Relaxed crystal structures

Li2SrMgF6 (R3), relaxed in r2SCAN:
{"group": "R3", "cell": {"a": 5.382, "c": 13.471}, "sites": [["Mg", "3a", 0, 0, 0], ["Li", "3a", 0, 0, 0.4954], ["Sr", "3a", 0, 0, 0.2543], ["Li", "3a", 0, 0, 0.7924], ["F", "9b", 0.4475, 0.0181, 0.2379], ["F", "9b", 0.6111, -0.0038, 0.7429]]}

NaLiSrMgF6 (P21), relaxed in r2SCAN:
{"group": "P2_1", "cell": {"a": 5.481, "b": 5.547, "c": 7.772, "beta": 90.13}, "sites": [["Sr", "2a", 0.7422, 0.02, 0.0001], ["Na", "2a", 0.7522, 0.9341, 0.4991], ["Mg", "2a", 0.7495, 0.4745, 0.7347], ["Li", "2a", 0.2481, -0.0246, 0.7292], ["F", "2a", 0.8171, 0.4656, -0.0071], ["F", "2a", 0.6605, 0.5134, 0.4998], ["F", "2a", 0.4684, 0.2628, 0.7964], ["F", "2a", 0.0476, 0.6687, 0.7175], ["F", "2a", 0.5391, 0.7536, 0.7974], ["F", "2a", 0.9424, 0.1755, 0.7169]]}

NaLiSrMgF6 (Pc), relaxed in r2SCAN:
{"group": "Pn", "cell": {"a": 5.427, "b": 5.595, "c": 7.694, "beta": 90.13}, "sites": [["Sr", "2a", 0.995, 0.8027, 0.25], ["Na", "2a", 0.0169, 0.6956, 0.7506], ["Mg", "2a", 0.0061, 0.2585, 0.0008], ["Li", "2a", 0.5053, 0.7383, -0.0017], ["F", "2a", 0.0934, 0.2348, 0.2476], ["F", "2a", 0.9361, 0.2764, 0.7512], ["F", "2a", 0.713, 0.056, 0.0428], ["F", "2a", 0.2947, 0.4596, 0.959], ["F", "2a", 0.8018, 0.5407, 0.0391], ["F", "2a", 0.2022, 0.9624, 0.9569]]}

SrYMgFeO6 (Pc), relaxed in r2SCAN:
{"group": "Pn", "cell": {"a": 5.357, "b": 5.47, "c": 7.584, "beta": 89.72}, "sites": [["Y", "2a", 0.988, 0.8074, 0.25], ["Sr", "2a", 0.0059, 0.7218, 0.7486], ["Fe", "2a", 0.0021, 0.252, -0.0021], ["Mg", "2a", 0.5008, 0.7394, -0.0001], ["O", "2a", 0.0544, 0.2242, 0.2353], ["O", "2a", 0.9081, 0.2619, 0.761], ["O", "2a", 0.74, 0.0332, 0.0282], ["O", "2a", 0.284, 0.4399, 0.9518], ["O", "2a", 0.8176, 0.5332, 0.0443], ["O", "2a", 0.2173, 0.9882, 0.9622]]}

SrYMgCoO6 (Pc), relaxed in r2SCAN:
{"group": "Pn", "cell": {"a": 5.331, "b": 5.461, "c": 7.602, "beta": 89.44}, "sites": [["Y", "2a", 0.988, 0.8106, 0.25], ["Sr", "2a", 0.002, 0.7231, 0.7501], ["Co", "2a", -0.0008, 0.2576, 0.0004], ["Mg", "2a", 0.4972, 0.7409, 0.0023], ["O", "2a", 0.0475, 0.2271, 0.2378], ["O", "2a", 0.9049, 0.2642, 0.7609], ["O", "2a", 0.7407, 0.0377, 0.0265], ["O", "2a", 0.2771, 0.4372, 0.9552], ["O", "2a", 0.8119, 0.539, 0.0464], ["O", "2a", 0.2176, 0.9862, 0.9637]]}

SrYMgFeO6 (Pc), relaxed in r2SCAN+U:
{"group": "Pn", "cell": {"a": 5.371, "b": 5.482, "c": 7.601, "beta": 89.75}, "sites": [["Y", "2a", 0.988, 0.8073, 0.25], ["Sr", "2a", 0.0064, 0.7215, 0.7485], ["Fe", "2a", 0.0025, 0.252, -0.0024], ["Mg", "2a", 0.5012, 0.739, -0.0001], ["O", "2a", 0.0561, 0.2226, 0.2359], ["O", "2a", 0.907, 0.2622, 0.7601], ["O", "2a", 0.7395, 0.0328, 0.0288], ["O", "2a", 0.2855, 0.4405, 0.951], ["O", "2a", 0.8178, 0.5346, 0.0447], ["O", "2a", 0.2181, 0.9878, 0.9609]]}

Li7Sr3Mg3O3F13 (P4/nmm), relaxed in r2SCAN:
{"group": "P4/nmm", "origin": 1, "cell": {"a": 4.098, "c": 37.793}, "sites": [["F", "2a", 0, 0, 0], ["Sr", "2c", 0, 0.5, 0.0383], ["F", "4f", 0, 0, 0.0766], ["Sr", "2c", 0, 0.5, 0.8852], ["F", "4f", 0, 0, 0.1532], ["Sr", "2c", 0, 0.5, 0.1919], ["F", "4f", 0, 0, 0.2285], ["Li", "2c", 0, 0.5, 0.763], ["Li", "4f", 0, 0, 0.2846], ["F", "2c", 0, 0.5, 0.2854], ["F", "2c", 0, 0.5, 0.7156], ["F", "4f", 0, 0, 0.3367], ["Li", "2c", 0, 0.5, 0.3362], ["Li", "2c", 0, 0.5, 0.663], ["Li", "4f", 0, 0, 0.3895], ["F", "2c", 0, 0.5, 0.3883], ["F", "2c", 0, 0.5, 0.6116], ["O", "4f", 0, 0, 0.4432], ["Mg", "2c", 0, 0.5, 0.4438], ["Mg", "2c", 0, 0.5, 0.5562], ["Mg", "2b", 0, 0, 0.5], ["O", "2c", 0, 0.5, 0.5]]}

Li5Sr2Mg2O2F9 (P4mm), relaxed in r2SCAN:
{"group": "P4mm", "cell": {"a": 4.098, "c": 51.605}, "sites": [["F", "2c", 0.5, 0, 0], ["Sr", "1a", 0, 0, 0.0281], ["F", "2c", 0.5, 0, 0.0561], ["Sr", "1b", 0.5, 0.5, 0.0841], ["F", "2c", 0.5, 0, 0.1122], ["Sr", "1a", 0, 0, 0.1402], ["F", "2c", 0.5, 0, 0.1683], ["Sr", "1b", 0.5, 0.5, 0.1967], ["F", "2c", 0.5, 0, 0.2235], ["Li", "1a", 0, 0, 0.2297], ["Li", "2c", 0.5, 0, 0.2646], ["F", "1a", 0, 0, 0.2645], ["F", "1b", 0.5, 0.5, 0.2653], ["F", "2c", 0.5, 0, 0.3027], ["Li", "1a", 0, 0, 0.3032], ["Li", "1b", 0.5, 0.5, 0.3025], ["Li", "2c", 0.5, 0, 0.3407], ["F", "1a", 0, 0, 0.3409], ["F", "1b", 0.5, 0.5, 0.3408], ["F", "2c", 0.5, 0, 0.3786], ["Li", "1a", 0, 0, 0.3795], ["Li", "1b", 0.5, 0.5, 0.3794], ["Mg", "2c", 0.5, 0, 0.4192], ["O", "1a", 0, 0, 0.4188], ["O", "1b", 0.5, 0.5, 0.4187], ["O", "2c", 0.5, 0, 0.4604], ["Mg", "1a", 0, 0, 0.4603], ["Mg", "1b", 0.5, 0.5, 0.4603], ["Mg", "2c", 0.5, 0, 0.5018], ["O", "1a", 0, 0, 0.5017], ["O", "1b", 0.5, 0.5, 0.5017], ["O", "2c", 0.5, 0, 0.5433], ["Mg", "1a", 0, 0, 0.5429], ["Mg", "1b", 0.5, 0.5, 0.5429], ["Li", "2c", 0.5, 0, 0.5826], ["F", "1a", 0, 0, 0.5835], ["F", "1b", 0.5, 0.5, 0.5835], ["F", "2c", 0.5, 0, 0.6212], ["Li", "1a", 0, 0, 0.6214], ["Li", "1b", 0.5, 0.5, 0.6214], ["Li", "2c", 0.5, 0, 0.6593], ["F", "1a", 0, 0, 0.6593], ["F", "1b", 0.5, 0.5, 0.6593], ["F", "2c", 0.5, 0, 0.6973], ["Li", "1a", 0, 0, 0.6976], ["Li", "1b", 0.5, 0.5, 0.697], ["Li", "2c", 0.5, 0, 0.7355], ["F", "1a", 0, 0, 0.7348], ["F", "1b", 0.5, 0.5, 0.7356], ["Li", "1b", 0.5, 0.5, 0.7703], ["F", "2c", 0.5, 0, 0.7765], ["Sr", "1a", 0, 0, 0.8034], ["F", "2c", 0.5, 0, 0.8317], ["Sr", "1b", 0.5, 0.5, 0.8598], ["F", "2c", 0.5, 0, 0.8878], ["Sr", "1a", 0, 0, 0.9159], ["F", "2c", 0.5, 0, 0.9439], ["Sr", "1b", 0.5, 0.5, 0.972]]}

Li5Sr2Mg2O2F9 (Cmcm), relaxed in r2SCAN:
{"group": "Cmcm", "cell": {"a": 4.085, "b": 103.762, "c": 4.085}, "sites": [["O", "4c", 0, 0.0103, 0.25], ["O", "4c", 0.5, 0.0103, 0.75], ["Mg", "4c", 0, 0.0103, 0.75], ["Mg", "4c", 0.5, 0.0103, 0.25], ["Mg", "4c", 0, 0.0308, 0.25], ["Mg", "4c", 0.5, 0.0308, 0.75], ["O", "4c", 0, 0.0311, 0.75], ["O", "4c", 0.5, 0.0311, 0.25], ["F", "4c", 0, 0.0511, 0.25], ["F", "4c", 0.5, 0.0511, 0.75], ["Li", "4c", 0, 0.0507, 0.75], ["Li", "4c", 0.5, 0.0507, 0.25], ["Li", "4c", 0, 0.07, 0.25], ["Li", "4c", 0.5, 0.07, 0.75], ["F", "4c", 0, 0.0699, 0.75], ["F", "4c", 0.5, 0.0699, 0.25], ["F", "4c", 0, 0.0889, 0.25], ["F", "4c", 0.5, 0.0889, 0.75], ["Li", "4c", 0, 0.089, 0.75], ["Li", "4c", 0.5, 0.0888, 0.25], ["Li", "4c", 0, 0.1078, 0.25], ["Li", "4c", 0.5, 0.1078, 0.75], ["F", "4c", 0, 0.1077, 0.75], ["F", "4c", 0.5, 0.1081, 0.25], ["F", "4c", 0, 0.1275, 0.25], ["F", "4c", 0.5, 0.1275, 0.75], ["Li", "4c", 0.5, 0.126, 0.25], ["Sr", "4c", 0, 0.1396, 0.75], ["F", "4c", 0.5, 0.145, 0.25], ["F", "4c", 0, 0.1661, 0.25], ["F", "4c", 0.5, 0.1661, 0.75], ["Li", "4c", 0.5, 0.1619, 0.25], ["Sr", "4c", 0, 0.18, 0.75], ["F", "4c", 0, 0.1941, 0.25], ["F", "4c", 0.5, 0.1941, 0.75], ["Sr", "4c", 0.5, 0.2081, 0.25], ["F", "4c", 0, 0.222, 0.25], ["F", "4c", 0.5, 0.222, 0.75], ["Sr", "4c", 0, 0.236, 0.75], ["F", "4c", 0, 0.25, 0.25]]}

Li5Sr2Mg2O2F9 (P21/m), relaxed in r2SCAN:
{"group": "P2_1/m", "cell": {"a": 5.864, "b": 4.085, "c": 36.653, "beta": 92.29}, "sites": [["Sr", "2e", 0.257, 0.25, 0.0282], ["F", "2e", 0.0071, 0.75, 0.0277], ["F", "2e", 0.5067, 0.75, 0.0277], ["Sr", "2e", 0.7707, 0.75, 0.0829], ["F", "2e", 0.0211, 0.25, 0.0839], ["F", "2e", 0.5207, 0.25, 0.0839], ["Sr", "2e", 0.285, 0.25, 0.1406], ["F", "2e", 0.037, 0.75, 0.1384], ["F", "2e", 0.5319, 0.75, 0.1384], ["Sr", "2e", 0.7978, 0.75, 0.1919], ["F", "2e", 0.0379, 0.25, 0.1956], ["F", "2e", 0.5596, 0.25, 0.1956], ["F", "2e", 0.0545, 0.75, 0.248], ["F", "2e", 0.5689, 0.75, 0.2479], ["Li", "2e", 0.0721, 0.25, 0.2471], ["Li", "2e", 0.551, 0.25, 0.2471], ["F", "2e", 0.3202, 0.25, 0.282], ["F", "2e", 0.8201, 0.25, 0.2816], ["Li", "2e", 0.32, 0.75, 0.281], ["Li", "2e", 0.8205, 0.75, 0.2833], ["F", "2e", 0.0799, 0.75, 0.3222], ["F", "2e", 0.5806, 0.75, 0.3222], ["Li", "2e", 0.0798, 0.25, 0.3224], ["Li", "2e", 0.5808, 0.25, 0.3224], ["F", "2e", 0.3394, 0.25, 0.3587], ["F", "2e", 0.8394, 0.25, 0.3588], ["Li", "2e", 0.3391, 0.75, 0.3577], ["Li", "2e", 0.8392, 0.75, 0.3582], ["F", "2e", 0.0996, 0.75, 0.399], ["F", "2e", 0.5999, 0.75, 0.399], ["Li", "2e", 0.1006, 0.25, 0.4014], ["Li", "2e", 0.6003, 0.25, 0.4014], ["O", "2e", 0.3597, 0.25, 0.4388], ["O", "2e", 0.8597, 0.25, 0.4389], ["Mg", "2e", 0.3601, 0.75, 0.4401], ["Mg", "2e", 0.8601, 0.75, 0.4402], ["O", "2e", 0.1199, 0.75, 0.4793], ["O", "2e", 0.6198, 0.75, 0.4793], ["Mg", "2e", 0.1197, 0.25, 0.4786], ["Mg", "2e", 0.6197, 0.25, 0.4786]]}
